Relaxed point defects in Fe5Pt3 (Cmmm)

Each is one defect in a periodic cell, named by the atoms that it adds and removes. Nearby atoms may have rearranged, and its site needn't be the most stable one. Unless it was free, the lattice is the bulk crystal's, which may come from another functional.

One interstitial H atom (Fe20HPt12, net moment 65.7 μB), relaxed in r2SCAN with the lattice free:
33
Lattice="0 0 7.749 0 7.3519 -19.3725 -7.6522 0 19.3725" pbc="T T T"
Fe -1.975 7.351 -13.589
Fe -1.975 7.351 -9.706
Fe -1.884 5.541 -7.773
Pt -3.812 7.351 -7.773
Fe -1.897 5.516 -3.899
H -5.787 7.351 -3.899
Pt -3.783 7.351 -3.899
Fe -1.81 3.675 -1.961
Pt -3.806 5.401 -1.958
Fe -5.639 7.351 -1.925
Fe -1.897 1.833 -0.024
Fe -3.798 3.682 -0.024
Fe -7.641 7.351 -0.024
Fe -1.81 3.675 1.913
Pt -3.806 5.401 1.91
Fe -5.639 7.351 1.876
Fe -1.884 1.808 3.85
Fe -3.798 3.667 3.85
Fe -5.719 5.459 3.85
Fe -7.637 7.351 3.85
Pt -3.806 1.949 5.784
Fe -5.804 3.675 5.788
Pt -7.64 5.617 5.792
Fe -5.727 5.503 7.725
Pt -3.806 1.949 9.665
Fe -5.804 3.675 9.662
Pt -7.64 5.617 9.657
Fe -5.727 1.846 11.599
Pt -7.651 3.674 11.599
Fe -5.719 1.891 15.474
Pt -7.651 3.675 15.474
Pt -7.64 1.732 17.416
Pt -7.64 1.732 21.281
